Relaxed surfaces of LiMg2Ga4 (I4/mmm)

Miller indices refer to the conventional cell with roughly a = 3.0 Å, c = 28.9 Å. A slab's termination, or an adsorbate's site, needn't be the most stable one. Unless it was free, the lattice is the bulk crystal's, which may come from another functional.

A (107) slab (20 Ga, 5 Li and 10 Mg atoms), relaxed in r2SCAN:
35
Lattice="2.9336 0 0 -1.4668 17.6054 0 0 0 23.9829" pbc="T T F"
Mg 1.458 15.714 7.025
Mg 1.465 5.6 7.127
Ga -0.009 13.143 7.137
Ga 1.46 0.637 7.204
Li 1.459 10.619 7.172
Ga -0.003 2.994 7.345
Ga -0.003 8.046 7.399
Ga -0.006 11.563 9.374
Mg 1.461 14.081 9.534
Ga 0.001 6.551 9.644
Ga -0.005 16.626 9.557
Ga 0.003 1.482 9.737
Mg 1.468 4.054 9.705
Li 1.464 9.085 9.651
Mg 1.462 12.192 11.793
Ga 0.004 5.003 11.99
Li 1.467 7.34 11.991
Ga -0.004 9.678 11.993
Ga -0.003 14.881 11.977
Ga 1.47 17.405 12.005
Mg 1.472 2.489 12.19
Ga -0.003 13.199 14.246
Li 1.469 5.595 14.331
Ga -0.001 8.129 14.339
Mg 1.465 10.627 14.278
Mg 1.473 0.599 14.449
Ga 1.471 15.66 14.426
Ga 0.006 3.118 14.609
Ga 0.003 6.634 16.584
Ga 0.003 11.686 16.637
Ga 0.009 1.537 16.846
Li 1.475 4.062 16.811
Ga 1.473 14.044 16.779
Mg 1.468 9.08 16.856
Mg 0.009 16.571 16.958

A (001) slab (4 Ga, 1 Li and 2 Mg atoms), relaxed in r2SCAN:
7
Lattice="2.9336 0 0 0 2.9336 0 0 0 26.569" pbc="T T F"
Ga 0 0 7.16
Mg 1.467 1.467 9.322
Ga 0 0 11.378
Li 1.467 1.467 13.284
Ga 0 0 15.191
Mg 1.467 1.467 17.247
Ga 0 0 19.409

A (105) slab (16 Ga, 4 Li and 8 Mg atoms), relaxed in r2SCAN with the first 10 atoms held:
28
Lattice="2.9336 0 0 -1.4668 16.0722 0 0 0 24.3927" pbc="T T F"
Ga 0 11.768 10.468
Li 1.467 9.379 10.891
Ga 0 6.99 11.314
Mg 1.467 4.504 11.688
Ga 0 1.921 12.012
Ga 0 15.498 12.381
Mg 1.467 12.915 12.705
Ga 0 10.43 13.078
Li 1.467 8.04 13.502
Ga 0 5.651 13.925
Ga 1.463 2.064 7.228
Mg 1.463 15.562 7.397
Ga -0.004 13.101 7.912
Li 1.465 10.667 8.306
Ga 0.001 8.217 8.781
Mg 1.465 5.803 8.954
Ga -0.002 3.235 9.356
Ga 1.463 0.759 9.736
Mg 1.464 14.297 10.137
Mg 1.469 3.123 14.256
Ga 0.004 0.588 14.656
Ga 0.002 14.185 15.037
Mg 1.468 11.617 15.439
Ga -0.001 9.203 15.612
Li 1.469 6.752 16.086
Ga 0.004 4.319 16.481
Mg 1.47 1.858 16.995
Ga 1.471 15.355 17.165

A (110) slab (20 Ga, 5 Li and 10 Mg atoms), relaxed in r2SCAN:
35
Lattice="4.1487 0 0 -2.0743 14.3013 0 0 0 22.6174" pbc="T T F"
Li 0 0 7.049
Mg -0.001 4.013 6.964
Mg 2.075 10.289 6.964
Ga 2.077 6.261 7.13
Ga -0.002 8.04 7.13
Ga 2.074 1.971 7.358
Ga 0 12.331 7.358
Ga 0.001 1.986 9.149
Ga 2.073 12.315 9.149
Mg 2.076 4.09 9.191
Ga 0.001 6.133 9.217
Ga 2.073 8.168 9.217
Mg -0.002 10.211 9.191
Li 2.074 0 9.287
Li 0 0 11.309
Ga 2.077 1.975 11.309
Mg 0 4.011 11.309
Ga 2.076 6.169 11.309
Ga -0.002 8.132 11.309
Mg 2.074 10.291 11.309
Ga -0.002 12.327 11.309
Li 2.074 0 13.331
Mg 2.076 4.09 13.426
Ga 0.001 6.133 13.4
Ga 2.073 8.168 13.4
Mg -0.002 10.211 13.426
Ga 0.001 1.986 13.468
Ga 2.073 12.315 13.468
Ga 2.074 1.971 15.259
Ga 0 12.331 15.259
Ga 2.077 6.261 15.488
Ga -0.002 8.04 15.488
Li 0 0 15.569
Mg -0.001 4.013 15.654
Mg 2.075 10.289 15.654
